Relaxed surfaces of NaGa3Ag2Mg2S8 (P2)

Miller indices refer to the conventional cell with roughly a = 5.8 Å, b = 10.7 Å, c = 5.7 Å, beta = 90.4°. A slab's termination, or an adsorbate's site, needn't be the most stable one. Unless it was free, the lattice is the bulk crystal's, which may come from another functional.

A (101) slab (12 Ag, 18 Ga, 12 Mg, 6 Na and 48 S atoms), relaxed in r2SCAN with the first 48 atoms held:
96
Lattice="8.2027 0 0 0 21.3254 0 0 0 27.3318" pbc="T T F"
S 6.409 3.974 11.48
S 6.409 14.637 11.48
Na 0.135 0 11.631
Ga 0.135 5.267 11.631
Mg 4.236 5.262 11.631
S 2.405 9.348 11.552
Ga 4.236 10.633 11.631
Na 0.135 10.663 11.631
Ga 0.135 15.93 11.631
Mg 4.236 15.925 11.631
S 2.405 20.011 11.552
Ga 4.236 21.296 11.631
S 6.066 9.348 11.709
S 6.066 20.011 11.709
S 2.063 3.974 11.781
S 2.063 14.637 11.781
S 4.117 1.411 13.453
S 0.068 6.484 13.544
S 4.117 12.074 13.453
S 0.068 17.146 13.544
Ga 2.219 2.613 13.666
Ag 6.32 2.619 13.666
Ag 2.219 7.966 13.666
Mg 6.32 7.992 13.666
Ga 2.219 13.276 13.666
Ag 6.32 13.282 13.666
Ag 2.219 18.629 13.666
Mg 6.32 18.655 13.666
S 4.369 6.484 13.788
S 4.369 17.146 13.788
S 0.321 1.411 13.879
S 0.321 12.074 13.879
S 2.375 3.974 15.551
S 6.574 9.348 15.623
S 2.375 14.637 15.551
S 6.574 20.011 15.623
Na 4.303 0 15.701
Mg 0.202 5.262 15.701
Ga 4.303 5.267 15.701
Ga 0.202 10.633 15.701
Na 4.303 10.663 15.701
Mg 0.202 15.925 15.701
Ga 4.303 15.93 15.701
Ga 0.202 21.296 15.701
S 2.032 9.348 15.779
S 2.032 20.011 15.779
S 6.232 3.974 15.851
S 6.232 14.637 15.851
S 2.32 4.118 7.16
S 6.231 9.16 7.185
Na 4.097 10.731 7.228
S 5.998 3.832 7.687
S 1.831 9.395 7.656
Ga 7.998 10.052 7.945
Ga 4.086 4.861 8.156
Mg 0.189 4.247 8.347
S 8.098 12.157 9.054
S 0.125 1.818 9.22
Ag 2.55 2.779 9.393
S 4.088 16.783 9.439
Ag 6.388 8.096 9.478
Ga 6.271 2.5 9.604
S 4.207 6.574 9.579
Mg 2.159 7.936 9.575
S 4.437 1.201 9.699
S 0.216 6.399 9.691
S 4.35 11.985 9.681
S 0.169 17.107 9.765
Ag 2.055 12.997 9.924
Ga 6.285 13.006 9.989
Mg 2.309 18.188 10.007
Ag 6.039 18.091 10.125
Ag 6.601 7.428 17.206
Ga 6.356 2.343 17.343
Mg 2.129 7.525 17.325
Ag 2.383 2.335 17.407
S 4.269 6.444 17.566
S 0.001 11.864 17.633
S 4.221 17.062 17.641
S 0.087 1.322 17.651
Ga 6.369 13.163 17.728
S 0.231 17.237 17.753
Mg 2.279 18.599 17.757
S 0.35 6.12 17.892
Ag 1.887 13.442 17.939
Ag 6.252 18.758 17.854
S 4.313 12.481 18.112
S 4.542 1.495 18.278
Mg 4.248 14.91 18.985
Ga 0.352 15.523 19.175
Ga 4.642 20.715 19.386
S 6.643 14.495 19.644
S 2.606 20.058 19.675
Na 0.341 0.069 20.104
S 6.409 19.823 20.147
S 2.118 14.781 20.172
